Relaxed surfaces of PbTiO3 (P4mm)

Miller indices refer to the conventional cell with roughly a = 3.9 Å, c = 4.2 Å. A slab's termination, or an adsorbate's site, needn't be the most stable one. Unless it was free, the lattice is the bulk crystal's, which may come from another functional.

A (111) slab (36 O, 12 Pb and 12 Ti atoms), relaxed in r2SCAN+rVV10 with the first 26 atoms held:
60
Lattice="5.7217 0 0 0.4711 9.6229 0 0 0 28.4896" pbc="T T F"
O 2.964 0.056 11.943
O 1.651 2.462 11.943
O 0.339 4.868 11.943
O 4.748 7.273 11.943
O 4.525 2.469 11.953
O 1.9 7.281 11.953
Pb 0.486 0.265 12.228
Pb 3.583 5.077 12.228
Ti 0.602 3.45 13.287
Ti 3.698 8.262 13.287
O 0.339 1.746 14.24
O 1.9 4.159 14.25
O 4.748 4.151 14.24
O 3.435 6.557 14.24
O 2.122 8.963 14.24
O 4.996 8.97 14.25
Pb 3.583 1.955 14.524
Pb 0.957 6.766 14.524
Ti 0.602 0.328 15.583
Ti 3.698 5.14 15.583
O 1.9 1.037 16.546
O 4.748 1.029 16.537
O 3.435 3.435 16.537
O 2.122 5.841 16.537
O 4.996 5.848 16.546
O 0.81 8.247 16.537
O 5.13 0.375 7.202
O 3.062 5.323 7.237
Pb 1.234 6.649 7.364
Pb 3.116 1.172 7.57
O 2.235 8.672 7.787
Ti 0.769 9.525 8.679
Ti 3.254 4.912 8.951
O 4.192 0.763 9.624
O 3.037 3.173 9.559
O 1.723 5.745 9.578
O 6.023 7.994 9.636
O 1.381 1.01 9.67
O 4.679 5.656 9.726
Pb 0.452 3.234 10.03
Pb 3.604 8.142 9.977
Ti 3.23 1.717 10.952
Ti 0.563 6.564 10.992
Pb 4.082 8.454 16.641
Pb 0.896 3.663 16.938
Ti 3.745 1.995 17.883
Ti 1.077 6.844 17.888
O 5.103 2.705 18.745
O 2.294 7.723 18.846
O 2.238 2.735 18.886
O 1.051 5.246 18.932
O 5.217 7.408 18.892
O 3.58 0.421 18.977
Ti 3.854 8.359 19.661
Ti 2.157 4.23 20.02
Pb 0.641 1.577 20.174
O 3.585 5.061 20.635
O 1.09 3.497 21.237
Pb 5.364 6.111 21.159
O 4.074 8.055 21.345

A (100) slab (15 O, 5 Pb and 5 Ti atoms), relaxed in r2SCAN+rVV10 with the first 10 atoms held:
25
Lattice="3.8757 0 0 0 4.2091 0 0 0 32.1407" pbc="T T F"
O 0 1.604 13.164
Ti 1.938 1.962 13.164
O 1.938 3.727 13.164
Pb 0 0.021 15.101
O 1.938 1.604 15.101
O 0 1.604 17.039
Ti 1.938 1.962 17.039
O 1.938 3.727 17.039
Pb 0 0.021 18.977
O 1.938 1.604 18.977
Pb 0 0.198 7.413
O 1.938 1.587 7.401
Ti 1.938 1.974 9.241
O 1.938 3.751 9.237
O 0 1.578 9.282
O 1.938 1.599 11.233
Pb 0 0.037 11.257
O 0 1.61 20.916
Ti 1.938 1.962 20.887
O 1.938 3.719 20.916
O 1.938 1.633 22.867
Pb 0 4.148 23.009
Ti 1.938 1.938 24.671
O 1.938 3.693 24.723
O 0 1.624 24.866

A (001) slab (24 O, 8 Pb and 8 Ti atoms), relaxed in r2SCAN+rVV10 with the first 22 atoms held:
40
Lattice="3.8757 0 0 0 7.7514 0 0 0 31.5363" pbc="T T F"
Pb 0 0 11.559
Pb 0 3.876 11.559
O 1.938 0 13.142
O 0 1.938 13.142
O 1.938 3.876 13.142
O 0 5.814 13.142
Ti 1.938 1.938 13.5
Ti 1.938 5.814 13.5
O 1.938 1.938 15.265
O 1.938 5.814 15.265
Pb 0 0 15.768
Pb 0 3.876 15.768
O 1.938 0 17.351
O 0 1.938 17.351
O 1.938 3.876 17.351
O 0 5.814 17.351
Ti 1.938 1.938 17.709
Ti 1.938 5.814 17.709
O 1.938 1.938 19.474
O 1.938 5.814 19.474
Pb 0 0 19.977
Pb 0 3.876 19.977
Pb 0 0 7.392
O 1.938 0 8.59
O 0 1.82 8.789
O 0 5.931 8.789
O 1.938 3.876 8.986
Ti 1.938 2.039 9.241
Ti 1.938 5.712 9.241
O 1.938 1.904 10.982
O 1.938 5.848 10.982
O 1.938 3.876 21.468
O 1.938 0 21.562
O 0 1.999 21.58
O 0 5.753 21.58
Ti 1.938 1.922 21.962
Ti 1.938 5.829 21.962
O 1.938 2.262 23.663
O 1.938 5.489 23.663
Pb 0 3.876 23.849

A (210) slab (42 O, 14 Pb and 14 Ti atoms), relaxed in r2SCAN+rVV10:
70
Lattice="8.6663 0 0 0 8.4181 0 0 0 26.8329" pbc="T T F"
O 6.916 7.019 7.191
Pb 3.518 0.169 7.472
O 5.568 1.146 7.549
O 6.141 4.332 7.853
O 1.697 2.427 8.302
Ti 6.014 6.113 8.328
O 1.496 6.737 8.284
Ti 5.816 2.617 8.484
Pb 8.395 8.165 8.585
O 4.29 6.793 8.765
Pb 0.359 4.161 8.908
O 4.263 2.739 9.35
O 2.781 0.393 9.789
O 7.057 2.465 9.837
Ti 2.457 6.515 9.794
Ti 2.495 2.197 9.876
O 6.971 6.659 9.853
O 2.399 4.72 10.009
O 0.861 6.898 10.849
O 0.879 2.547 10.878
Pb 5.149 8.357 10.894
Pb 4.993 4.295 11.07
Ti 7.792 2.215 11.628
O 7.881 4.669 11.626
O 3.516 6.82 11.643
O 7.748 0.465 11.697
Ti 7.839 6.426 11.674
O 3.426 2.656 11.791
O 6.044 2.658 12.501
Pb 1.658 4.189 12.529
O 6.067 6.744 12.46
Pb 1.674 8.361 12.512
O 4.375 0.475 13.36
Ti 4.325 2.269 13.419
O 8.642 2.575 13.423
Ti 4.342 6.478 13.414
O 0.024 6.784 13.41
O 4.291 4.684 13.473
Pb 6.992 4.152 14.321
O 2.623 6.867 14.332
Pb 7.008 8.398 14.304
O 2.599 2.535 14.373
O 5.24 6.865 15.042
O 0.918 4.674 15.136
O 0.785 0.46 15.206
Ti 0.827 2.217 15.158
O 5.151 2.611 15.19
Ti 0.875 6.424 15.205
Pb 3.673 0.086 15.763
Pb 3.518 4.148 15.939
O 7.805 2.689 15.984
O 7.787 6.756 15.954
O 6.267 0.511 16.824
Ti 6.21 2.305 17.038
O 1.696 2.45 16.98
O 5.885 4.602 17.044
Ti 6.172 6.406 16.957
O 1.61 6.674 16.996
O 4.404 6.948 17.483
Pb 8.307 8.37 17.925
O 4.376 2.584 18.068
Pb 0.272 3.956 18.248
Ti 2.851 6.826 18.349
Ti 2.652 1.904 18.505
O 7.17 2.528 18.549
O 6.969 6.636 18.531
O 2.525 0.123 18.98
O 3.099 5.355 19.284
Pb 5.148 4.378 19.361
O 1.75 2.81 19.642

A (212) slab (27 O, 9 Pb and 9 Ti atoms), relaxed in r2SCAN+rVV10 with the first 16 atoms held:
45
Lattice="5.7217 0 0 -2.6253 8.2591 0 0 0 27.4218" pbc="T T F"
Pb 3.583 6.595 11.695
O 1.651 0.525 12.033
O 4.525 0.529 12.044
Ti 0.602 4.738 12.26
O 0.339 2.836 12.702
Pb 3.583 2.958 13.033
O -0.974 5.147 13.371
O 1.9 5.151 13.382
Ti 0.602 1.101 13.598
O -2.287 7.457 14.04
Pb 0.957 7.579 14.371
O 1.9 1.513 14.72
O 4.748 1.509 14.709
Ti 3.698 5.722 14.936
O 3.435 3.82 15.378
Pb 0.957 3.942 15.709
O 2.975 8.218 7
Pb 3.646 1.043 7.503
O 4.411 3.007 8.235
Ti 3.234 7.283 8.468
O 3.002 5.419 8.604
Pb 0.471 5.568 9.13
O -1.033 7.784 9.395
O 1.711 7.881 9.358
Ti 3.402 3.748 9.543
O 2.922 1.891 10.067
Pb 0.519 1.988 10.39
O 1.633 4.159 10.606
O -1.099 4.25 10.731
Ti 3.192 0.182 10.915
O 0.391 6.469 11.313
O 2.064 6.084 15.981
O -0.773 6.224 16.065
Ti 3.708 2.069 16.348
O 3.537 0.178 16.651
Pb 1.058 0.079 17.083
O 2.177 2.479 17.437
O -0.704 2.455 17.496
Ti 1.183 6.724 17.661
O 0.655 4.922 18.162
Ti 0.765 3.094 18.568
O 2.677 6.913 18.58
O -0.251 7.355 18.728
Pb -1.383 5.712 19.509
O 0.74 2.77 20.176

A (311) slab (60 O, 20 Pb and 20 Ti atoms), relaxed in r2SCAN+rVV10 with the first 34 atoms held:
100
Lattice="9.6344 0 0 -2.5587 11.1536 0 0 0 26.4724" pbc="T T F"
Pb 4.948 4.296 11.026
Pb 3.669 9.873 11.026
Ti 8.277 5.425 11.569
Ti 6.998 11.002 11.569
O 8.154 1.143 12.057
O 2.697 3.932 12.057
O 7.506 3.916 12.062
O 6.875 6.72 12.057
O 1.418 9.508 12.057
O 6.227 9.493 12.062
Pb 3.109 0.697 12.203
Pb 1.83 6.274 12.203
Ti 6.439 1.826 12.745
Ti 5.159 7.403 12.745
O 0.858 0.333 13.234
O 5.668 0.317 13.239
O 5.036 3.121 13.234
O -0.421 5.91 13.234
O 4.388 5.894 13.239
O 3.756 8.698 13.234
Pb -0.009 2.676 13.379
Pb -1.288 8.252 13.379
Ti 3.32 3.804 13.922
Ti 2.041 9.381 13.922
O 2.549 2.296 14.415
O 7.374 2.311 14.41
O 1.918 5.099 14.41
O 1.27 7.872 14.415
O 6.095 7.888 14.41
O 0.638 10.676 14.41
Pb 6.507 4.654 14.556
Pb 5.228 10.231 14.556
Ti 1.481 0.206 15.099
Ti 0.202 5.783 15.099
O 7.879 5.158 7.073
O 6.647 10.616 7.129
O 2.585 7.018 7.537
Pb 1.977 9.345 7.601
Pb 3.21 4.229 7.714
Ti 6.561 5.026 8.19
Ti 5.3 10.65 8.209
O 6.631 0.909 8.267
O 5.633 3.44 8.343
O 5.295 6.382 8.346
Pb 0.06 5.827 8.416
Pb 1.463 0.054 8.487
O 4.436 9.063 8.521
O 1.106 3.755 8.577
O -0.135 9.119 8.584
Ti 3.587 7.109 8.995
O 4.199 0.097 9.226
Ti 5.112 1.625 9.175
O 3.43 2.734 9.571
O 7.546 5.43 9.73
O 3.025 5.46 9.688
O 6.308 11.117 9.736
O 2.174 8.386 9.767
Pb 8.282 2.384 9.933
Pb 6.664 7.886 9.868
Ti 1.752 3.469 10.333
Ti 0.419 8.939 10.389
O 5.846 1.903 10.84
O 0.895 1.962 10.823
O -0.935 10.355 10.832
O 0.326 4.745 10.896
O -0.368 7.446 10.89
O 4.597 7.568 10.882
O 0.116 1.56 15.546
O 2.993 9.821 15.534
O -0.576 4.301 15.644
O 4.21 4.256 15.594
Pb 3.46 6.809 15.555
O -1.169 7.082 15.598
O -1.812 9.848 15.608
Pb 4.926 0.901 15.723
Ti 8.005 2.206 16.396
Ti 6.624 7.667 16.399
O 1.208 6.237 16.716
O 5.219 8.934 16.699
O 7.368 0.609 16.772
O 2.367 0.722 16.771
Pb 1.463 3.013 16.817
O 6.551 3.435 16.835
O 5.905 6.08 16.762
Pb -0.01 8.691 16.909
Ti 4.849 4.155 17.295
Ti 3.621 9.593 17.75
O -0.612 2.777 17.881
O 7.587 8.246 17.873
O 2.221 10.869 17.91
O 4.105 2.67 18.02
O 3.615 5.339 18.101
O 2.639 8.072 18.187
Ti 2.096 6.296 18.338
Pb 6.636 10.437 18.284
Ti 3.409 0.878 18.358
Pb 8.492 4.908 18.393
O 4.637 9.925 19.105
O 0.81 5.577 19.308
O 2.375 0.479 19.589

A (102) slab (18 O, 6 Pb and 6 Ti atoms), relaxed in r2SCAN+rVV10 with the first 12 atoms held:
30
Lattice="3.8757 0 0 0 8.8205 0 0 0 25.8127" pbc="T T F"
O 0 1.071 11.049
O 1.938 5.49 11.065
Ti 1.938 1.242 11.363
O 1.938 8.189 11.974
Pb 0 4.027 12.432
O 1.938 2.084 12.914
O 0 6.486 12.898
Ti 1.938 6.656 13.213
O 1.938 4.783 13.823
Pb 0 0.621 14.281
O 0 3.08 14.748
O 1.938 7.498 14.764
O 0 8.075 7.24
Ti 1.938 7.831 7.722
O 1.938 6.178 8.36
Pb 0 1.918 8.803
O 1.938 0.061 9.158
O 0 4.361 9.242
Ti 1.938 4.674 9.522
O 1.938 2.693 10.007
Pb 0 7.395 10.608
Ti 1.938 3.228 15.078
O 1.938 1.382 15.617
Pb 0 5.9 16.36
O 1.938 3.988 16.649
O 0 8.653 16.601
Ti 1.938 8.518 16.933
O 1.938 6.81 17.471
Pb 0 2.067 17.766
O 1.938 0.83 18.347

A (201) slab (42 O, 14 Pb and 14 Ti atoms), relaxed in r2SCAN+rVV10 with the first 28 atoms held:
70
Lattice="7.7514 0 0 0 9.2675 0 0 0 27.0218" pbc="T T F"
O 0 4.47 11.533
O 3.876 4.47 11.533
O 1.938 9.104 11.533
O 5.814 9.104 11.533
Ti 1.938 4.795 11.682
Ti 5.814 4.795 11.682
O 1.938 6.398 12.42
O 5.814 6.398 12.42
Pb 0 2.221 12.631
Pb 3.876 2.221 12.631
O 1.938 3.66 13.293
O 5.814 3.66 13.293
O 0 8.293 13.293
O 3.876 8.293 13.293
Ti 1.938 8.618 13.443
Ti 5.814 8.618 13.443
O 1.938 0.954 14.181
O 5.814 0.954 14.181
Pb 0 6.045 14.391
Pb 3.876 6.045 14.391
O 0 2.849 15.053
O 3.876 2.849 15.053
O 1.938 7.483 15.053
O 5.814 7.483 15.053
Ti 1.938 3.174 15.203
Ti 5.814 3.174 15.203
O 1.938 4.777 15.941
O 5.814 4.777 15.941
Pb 0 0.273 7.471
O 0 6.24 7.783
O 3.876 6.176 7.794
O 1.629 1.697 8.147
O 6.123 1.697 8.147
Ti 1.946 6.485 8.276
Ti 5.805 6.485 8.276
O 1.923 8.115 8.841
O 5.829 8.115 8.841
Pb 0 3.567 9.15
Pb 3.876 3.73 9.196
O 1.979 5.35 9.708
O 5.773 5.35 9.708
O 0 0.583 9.848
O 3.876 0.834 9.819
Ti 1.977 1.034 9.81
Ti 5.775 1.034 9.81
O 1.909 2.695 10.614
O 5.842 2.695 10.614
Pb 0 7.749 10.92
Pb 3.876 7.794 10.905
Pb 3.876 0.443 16.039
Pb 0 0.45 16.153
O 3.876 6.641 16.739
O 1.977 1.961 16.763
O 5.774 1.961 16.763
O 0 6.711 16.835
Ti 1.917 6.89 17.04
Ti 5.834 6.89 17.04
O 2.138 8.56 17.79
O 5.613 8.56 17.79
Pb 3.876 4.413 18.062
Pb 0 4.462 18.381
O 0 1.045 18.538
Ti 1.903 1.491 18.547
Ti 5.848 1.491 18.547
O 2.091 5.905 18.565
O 5.66 5.905 18.565
O 3.876 1.061 18.845
O 1.82 3.012 19.319
O 5.932 3.012 19.319
Pb 3.876 7.98 19.256
